Relaxed structures: Ca3TiCAs2

In Ca3TiCAs2, every As atom was replaced by P or Bi. Each began in the structure of Ca3TiCAs2, and the atoms and the lattice relaxed within its symmetry.

Ca3TiCP2 (P-6m2), held on the lattice of Ca3TiCAs2, spin-polarized, relaxed in PBE:
{"group": "P-6m2", "cell": {"a": 3.821, "c": 12.877}, "sites": [["C", "1e", "2/3", "1/3", 0], ["Ca", "1d", "1/3", "2/3", 0.5], ["Ca", "2i", "2/3", "1/3", 0.2189], ["P", "2g", 0, 0, 0.35], ["Ti", "1a", 0, 0, 0]]}
